Relaxed structures from a DFT study of an O vacancy near the interface of monoclinic HfO2(001) on amorphous SiO2

They can include metastable forms and reference structures, such as a clean host or a free molecule. Learned potentials proposed many of the starting structures, and made any amorphous part.

A periodic cell (Hf100O355Si78, charge +1, net moment 1 μB), relaxed in HSE06:
533
Lattice="11.5873 11.5557 0 -11.3424 11.5557 0 0 0 26.6217" pbc="T T T"
O 0.543 4.084 0.041
O -0.959 1.828 0.11
O -3.516 8.827 0.111
O 7.917 8.84 0.099
O -8.011 11.31 0.093
O 3.43 11.328 0.079
O -0.856 13.397 0.108
O 0.636 15.645 0.05
O 2.994 20.197 0.097
O 1.19 6.705 0.162
O 1.287 18.295 0.209
O 2.881 8.568 0.317
O -5.205 15.696 0.305
O 6.271 15.696 0.308
O -1.804 5.302 0.541
O 0.592 9.325 0.521
O -8.551 13.839 0.5
O 2.891 13.856 0.515
O -1.727 16.856 0.526
O 0.701 20.864 0.507
Hf 5.7 11.417 0.646
O -3.885 11.805 0.631
O 7.581 11.819 0.612
O 5.46 6.999 0.697
Hf -5.772 11.385 0.665
Hf 3.571 6.633 0.797
O -6.015 7.005 0.765
Hf -1.473 9.018 0.984
Hf 3.66 18.337 0.952
Hf -1.358 20.573 0.964
Hf 0.794 2.24 1.216
Hf -3.714 4.487 1.24
Hf 0.891 13.819 1.217
Hf -3.604 16.044 1.246
Hf -2.22 12.346 1.412
Hf 9.25 12.35 1.405
Hf -6.608 14.697 1.384
Hf 4.838 14.748 1.392
Hf 0.138 5.601 1.581
Hf -9.063 10.097 1.555
Hf 2.377 10.191 1.562
Hf 0.237 17.156 1.583
O 3.606 4.844 1.716
Hf -4.651 7.987 1.675
Hf 6.793 7.996 1.659
O -10.145 11.878 1.776
O 1.296 11.894 1.787
O -3.039 14.244 1.812
O 8.435 14.246 1.809
O 3.73 16.456 1.762
O -5.621 9.722 1.882
O 5.816 9.737 1.876
O -0.802 7.371 2.027
O -0.728 18.918 2.005
O -1.327 10.689 2.415
O 10.124 10.695 2.399
O -5.872 12.983 2.363
O 5.571 12.993 2.359
O 0.919 3.812 2.529
O -3.715 6.163 2.461
O 1.016 15.346 2.542
O -3.631 17.733 2.461
O -8.185 8.355 2.571
O -0.63 1.763 2.735
O -2.849 8.666 2.717
O 8.587 8.674 2.71
O -0.523 13.305 2.746
O 1.788 6.355 2.763
O 3.827 10.934 2.816
O -7.617 10.956 2.791
O -5.046 15.567 2.823
O 6.423 15.572 2.822
O 1.789 17.831 2.82
O -1.111 5.136 3.236
O -7.8 14.403 3.227
O 3.653 14.411 3.228
O -1.032 16.681 3.228
O 1.29 9.713 3.267
O -3.192 12.116 3.29
O 8.265 12.118 3.277
O 1.365 21.297 3.27
O 5.796 7.573 3.436
O -5.572 7.58 3.493
Hf 2.626 4.617 3.68
Hf -1.993 6.966 3.71
Hf -6.633 9.347 3.749
Hf -11.121 11.565 3.653
Hf 0.321 11.568 3.675
Hf -4.195 13.847 3.692
Hf 7.271 13.851 3.69
Hf 2.734 16.182 3.698
Hf -1.858 18.535 3.709
Hf 4.885 9.39 3.775
Hf -7.372 12.602 4.038
Hf 4.088 12.623 4.041
Hf -2.805 10.3 4.108
Hf 8.685 10.307 4.095
Hf 1.886 19.491 4.133
Hf -0.604 3.36 4.161
Hf -5.157 5.685 4.18
Hf 1.687 7.918 4.19
Hf -0.493 14.922 4.159
Hf -5.033 17.244 4.167
O -9.405 12.347 4.412
O 2.055 12.336 4.415
O -2.609 3.049 4.503
O 4.317 5.376 4.471
O -4.813 10.036 4.456
O 6.666 10.035 4.46
O -2.492 14.598 4.51
O 4.438 16.945 4.479
O -0.269 7.539 4.605
O -0.125 19.12 4.563
O 10.55 10.564 5.042
O -5.478 12.879 5.037
O 5.983 12.882 5.033
O 1.312 3.647 5.088
O -3.252 5.933 5.115
O 3.599 8.277 5.054
O -0.916 10.547 5.055
O 1.421 15.193 5.099
O -3.137 17.498 5.111
O -7.825 8.254 5.16
O -0.309 1.477 5.334
O -0.193 13.019 5.334
O 2.055 6.08 5.403
O -2.526 8.389 5.374
O -7.085 10.725 5.35
O 4.398 10.734 5.368
O -4.742 15.35 5.383
O 6.728 15.339 5.386
O 2.185 17.633 5.411
O -2.392 19.952 5.364
O -3.183 11.295 5.928
O 8.285 11.312 5.912
O -7.746 13.604 5.901
O 3.714 13.606 5.9
O 1.483 20.527 5.919
O -0.967 4.383 5.959
O -5.515 6.59 6.049
O 5.943 6.63 6.014
O 1.339 8.96 5.956
O -0.85 15.944 5.956
Hf 1.595 1.742 6.287
Hf -5.185 10.963 6.301
Hf 6.294 10.979 6.316
Hf 1.71 13.301 6.29
Hf -0.491 20.179 6.344
Hf -2.985 4.059 6.353
Hf 3.926 6.352 6.362
Hf -0.649 8.624 6.379
Hf -2.866 15.617 6.35
Hf 4.044 17.917 6.379
Hf -8.361 9.658 6.749
Hf 3.098 9.668 6.735
Hf -1.444 11.98 6.725
Hf 10.029 11.982 6.715
Hf -6.025 14.312 6.718
Hf 5.438 14.318 6.723
Hf 0.765 5.067 6.798
Hf -3.78 7.347 6.798
Hf 0.892 16.625 6.793
Hf -3.647 18.911 6.789
O -9.331 11.448 7.038
O 2.133 11.448 7.04
O 4.37 4.547 7.135
O -4.755 9.125 7.103
O 6.72 9.137 7.098
O -2.376 13.795 7.132
O 9.091 13.797 7.133
O 4.485 16.093 7.141
O -0.154 6.858 7.25
O -0.029 18.415 7.234
O -0.468 21.837 7.64
O 1.648 3.359 7.706
O 3.998 7.97 7.713
O -0.594 10.281 7.658
O -5.138 12.608 7.656
O 6.329 12.612 7.659
O 1.77 14.911 7.711
O -2.897 5.657 7.771
O -7.467 7.959 7.767
O -2.777 17.216 7.763
O 0.103 1.291 7.946
O -6.681 10.52 7.932
O 4.783 10.524 7.934
O 0.225 12.846 7.949
O 2.45 5.921 8.031
O -2.116 8.195 8.037
O -4.324 15.183 7.989
O 7.141 15.181 7.994
O 2.568 17.472 8.037
O -1.993 19.749 8.026
O 2.025 9.314 8.512
O -2.52 11.641 8.523
O 8.941 11.637 8.511
O -7.064 13.994 8.531
O 4.4 13.991 8.537
O 2.129 20.859 8.506
O -0.312 4.708 8.62
O -0.19 16.265 8.615
O -4.802 7.036 8.68
O 6.651 7.034 8.658
Hf -5.801 8.81 8.947
Hf 5.661 8.811 8.934
Hf -10.378 11.115 8.876
Hf 1.088 11.117 8.885
Hf -3.436 13.432 8.907
Hf 8.034 13.431 8.908
Hf 3.321 4.212 8.974
Hf 3.444 15.767 8.979
Hf -1.237 6.511 9.08
Hf -1.113 18.071 9.069
Hf -6.644 12.157 9.286
Hf 4.819 12.157 9.292
Hf 0.156 2.893 9.378
Hf -4.368 5.207 9.446
Hf -2.09 9.835 9.375
Hf 9.373 9.832 9.359
Hf 0.279 14.453 9.38
Hf -4.247 16.767 9.437
Hf 2.482 7.558 9.451
Hf 2.611 19.112 9.459
O -4.076 9.537 9.733
O 7.384 9.533 9.724
O -8.639 11.818 9.66
O 2.824 11.824 9.665
O -1.829 2.438 9.87
O 0.527 7.1 9.928
O -1.708 13.997 9.866
O -6.251 16.448 9.857
O 5.216 16.45 9.863
O 0.649 18.657 9.922
O -0.206 10.138 10.209
O -0.09 21.693 10.197
O 2.019 3.184 10.299
O -4.758 12.402 10.252
O 6.706 12.403 10.253
O 2.142 14.74 10.306
O -2.503 5.376 10.4
O -7.039 7.741 10.39
O 4.418 7.741 10.364
O -2.382 16.934 10.39
O 0.463 0.994 10.545
O -6.329 10.233 10.514
O 5.135 10.231 10.511
O 7.459 14.849 10.534
O -4.009 14.851 10.528
O 2.832 5.604 10.632
O 0.585 12.552 10.555
O 2.956 17.161 10.635
O -1.771 7.916 10.732
O -1.65 19.472 10.723
O 2.108 8.827 11.108
O -2.496 10.95 11.143
O 8.966 10.951 11.131
O -7.028 13.184 11.06
O 4.437 13.179 11.069
O 2.232 20.387 11.107
O -0.214 3.868 11.253
O -0.092 15.427 11.252
O -4.75 6.118 11.518
Hf -9.025 12.768 11.526
Hf 2.44 12.771 11.534
O -4.63 17.679 11.502
Hf -2.248 3.623 11.595
Hf 4.707 5.919 11.625
Hf -4.405 10.458 11.61
Hf 7.059 10.457 11.603
Hf -2.128 15.181 11.587
Hf 4.831 17.479 11.632
Hf 0.115 8.246 11.721
Hf 0.236 19.801 11.713
Hf -0.708 11.531 11.844
Hf 10.754 11.531 11.832
Hf -5.217 13.755 11.795
Hf 6.25 13.755 11.799
Hf -7.613 9.466 11.901
Hf 3.851 9.466 11.895
Hf 1.551 4.593 12.033
Hf 1.675 16.151 12.037
O -8.445 11.141 12.335
O 3.012 11.136 12.335
Hf -3.055 7.03 12.399
O -3.943 8.758 12.379
O 7.52 8.758 12.371
Hf -2.933 18.587 12.386
O -6.333 15.417 12.487
O 5.13 15.414 12.488
O 1.465 6.867 12.58
O 1.585 18.425 12.574
O -0.456 9.831 12.716
O -0.332 21.388 12.703
O 2.541 2.892 12.84
O -1.71 13.206 12.796
O 9.755 13.204 12.792
O -4.14 12.228 12.877
O 7.326 12.225 12.876
O 2.663 14.449 12.851
O -7.459 7.702 12.993
O 4.012 7.694 12.977
O -3.731 14.627 13.036
O 7.734 14.623 13.043
O -2.116 4.936 13.095
O -6.012 10.511 13.086
O 5.45 10.511 13.081
O -10.653 12.206 13.148
O -1.999 16.499 13.082
O -0.98 7.06 13.174
O 0.807 12.201 13.166
O -0.86 18.621 13.17
O 3.288 5.381 13.27
O 3.406 16.944 13.272
Si -7.349 14.667 13.541
Si 4.12 14.667 13.547
Si 2.725 6.875 13.588
O -6.562 13.16 13.588
O 4.9 13.158 13.599
Si -3.097 13.262 13.645
Si 8.369 13.256 13.645
Si 2.838 18.437 13.591
O 0.47 4.77 13.651
O 0.587 16.331 13.65
Si -0.878 5.574 13.944
Si -0.763 17.134 13.937
Si -6.311 11.616 14.234
Si 5.155 11.61 14.236
O 1.606 9.818 14.271
O 1.724 21.38 14.265
O -3.379 6.925 14.374
O -3.265 18.481 14.36
Si -10.641 11.283 14.467
Si 0.824 11.273 14.482
O 2.329 7.405 15.063
O -0.673 10.999 15.089
O 10.783 11.017 15.053
O -7.549 11.069 15.068
O 3.923 11.055 15.075
O -7.458 15.054 15.058
O 4.03 15.083 15.058
O 2.429 18.966 15.064
O -3.147 13.241 15.266
O 8.325 13.23 15.266
O -5.211 11.818 15.384
O 6.261 11.807 15.382
O -1.039 5.377 15.545
Si 1.627 8.79 15.537
O -0.939 16.929 15.535
Si 1.74 20.359 15.537
O -2.49 9.091 15.589
O 8.972 9.1 15.555
O -9.837 11.963 15.718
O 1.638 11.957 15.725
Si -3.226 7.643 15.792
Si -3.109 19.211 15.77
O 0.083 8.616 15.95
Si -1.094 9.742 16.036
O 0.197 20.204 15.961
Si -0.987 21.326 16.01
Si 7.018 12.939 16.234
Si -4.454 12.95 16.235
Si -8.567 11.133 16.302
Si 2.904 11.122 16.308
O -4.686 7.828 16.431
O 6.773 7.856 16.406
O -5.342 14.306 16.436
O 6.131 14.293 16.435
Si -6.739 15.143 16.488
Si 4.741 15.14 16.493
O -9.003 9.603 16.675
O 2.462 9.592 16.681
O 4.751 5.169 16.754
O 4.914 16.712 16.794
O -2.425 6.864 16.995
O -2.31 18.437 16.978
Si -1.192 5.83 17.087
Si -1.085 17.393 17.075
O -1.184 10.256 17.547
O 10.233 10.323 17.504
O -7.8 14.532 17.528
O 3.663 14.519 17.509
O 0.164 6.553 17.592
O -7.931 11.887 17.565
O 3.539 11.873 17.573
O 0.282 18.105 17.564
O -6.881 7.711 17.665
O 4.59 7.71 17.67
O -4.132 12.335 17.692
O 7.337 12.328 17.692
Si -5.37 8.311 17.794
Si 6.102 8.309 17.785
Si 4.209 6.151 17.928
O -5.114 9.894 17.859
O 6.341 9.893 17.884
Si 4.333 17.707 17.938
O 2.753 17.55 18.117
O -1.427 4.659 18.225
O 2.634 6.012 18.16
O -1.321 16.231 18.222
Si 3.211 13.247 18.373
Si -8.254 13.252 18.381
O 1.517 1.719 18.712
Si -4.414 11.079 18.707
Si 7.049 11.082 18.717
O 1.639 13.269 18.702
Si 1.207 6.366 18.803
Si 1.333 17.914 18.767
Si -1.379 10.572 19.102
Si 10.076 10.587 19.073
O 5.013 5.635 19.229
O -4.806 7.7 19.201
O 6.694 7.669 19.166
O 5.098 17.228 19.275
O -2.979 10.697 19.371
O 8.483 10.7 19.381
O -0.579 11.924 19.444
O 10.885 11.927 19.445
O 1.456 19.262 19.628
Si -0.74 4.367 19.697
O 0.666 5.168 19.74
O 1.313 7.71 19.674
O -7.347 13.276 19.699
O 4.115 13.289 19.692
Si -0.618 15.929 19.684
O 0.792 16.724 19.714
Si 0.401 1.464 19.859
O -5.507 11.368 19.857
O 5.965 11.391 19.87
Si 0.522 13.023 19.851
O -0.582 20.939 19.918
O -0.435 2.824 20.015
Si 6.177 6.406 20.026
O -0.71 9.399 20.006
O -0.317 14.382 19.991
Si -5.319 6.44 20.069
O -4.08 5.459 20.337
O -3.937 16.975 20.31
O -9.632 10.112 20.457
O 1.838 10.118 20.488
Si 0.858 20.465 20.493
Si 0.742 8.916 20.552
Si -6.506 12.321 20.681
Si 4.96 12.347 20.683
O -1.666 4.857 20.933
O -1.525 16.416 20.937
O -10.141 12.544 21.208
O 1.323 12.559 21.204
O 5.489 6.803 21.449
O -5.99 6.829 21.502
O -5.477 13.236 21.513
O 5.973 13.274 21.516
Si -2.997 16.545 21.55
Si -3.13 5.008 21.559
Si -9.252 11.223 21.585
Si 2.22 11.249 21.595
O -7.647 11.53 21.553
O 3.823 11.555 21.557
O -6.068 15.723 21.961
O 5.35 15.753 21.992
O 0.676 20.027 22.048
O 0.611 8.482 22.116
O -3.558 15.118 22.145
O 7.877 15.147 22.155
Si -5.058 14.524 22.362
Si 6.376 14.56 22.375
Si 5.05 5.673 22.514
Si 5.161 17.256 22.573
O -3.156 6.173 22.71
O -3.062 17.721 22.687
O 3.531 5.752 22.999
O -9.737 10.595 23.022
O 1.754 10.641 23.047
O 3.668 17.383 23.112
Si 0.877 20.879 23.403
Si 0.82 9.355 23.459
O -5.374 17.398 23.835
O -5.459 5.821 23.866
O -5.265 14.006 23.895
O 6.176 14.036 23.906
Si -4.064 6.586 24
O -0.619 9.802 24.021
Si -3.968 18.149 23.975
O -0.557 21.361 23.952
O 7.107 8.158 24.24
O 1.683 4.645 24.311
O -4.339 8.149 24.258
O -1.21 12.243 24.34
O 10.252 12.244 24.334
O -0.252 2.973 24.421
Si 3.203 5.107 24.448
O -0.119 14.541 24.417
O 1.819 16.236 24.362
O -3.146 10.373 24.493
O 8.283 10.396 24.483
O -7.803 12.945 24.58
O 3.642 12.995 24.582
Si 3.33 16.731 24.561
O 1.458 19.955 24.595
O 1.466 8.482 24.667
O -0.757 5.496 24.759
Si -1.631 10.751 24.82
Si 9.808 10.752 24.794
O -0.651 17.053 24.759
Si -6.528 13.949 24.876
Si 4.921 13.992 24.894
O -7.217 15.401 24.87
O 4.249 15.446 24.941
Si 0.321 4.345 25.054
Si 0.44 15.917 25.06
Si -0.373 1.598 25.208
Si -0.26 13.171 25.209
O -3.315 6.019 25.329
Si -4.17 9.395 25.289
Si 7.27 9.404 25.274
O -3.22 17.572 25.298
O 3.458 6.189 25.574
O -5.497 10.188 25.703
O 5.942 10.199 25.693
O -10.21 12.629 25.67
O 1.241 12.64 25.678
O 3.555 17.772 25.716
Si -1.772 6.209 25.786
Si -1.682 17.762 25.773
O -1.306 7.711 26.028
Si -8.575 12.63 25.972
Si 2.875 12.665 25.971
O -1.228 19.268 26.01
Si 1.498 19.773 26.191
Si 1.397 8.22 26.253
O -1.493 10.766 26.441
O 9.962 10.757 26.414
O -6.126 13.364 26.355
O 5.317 13.379 26.365
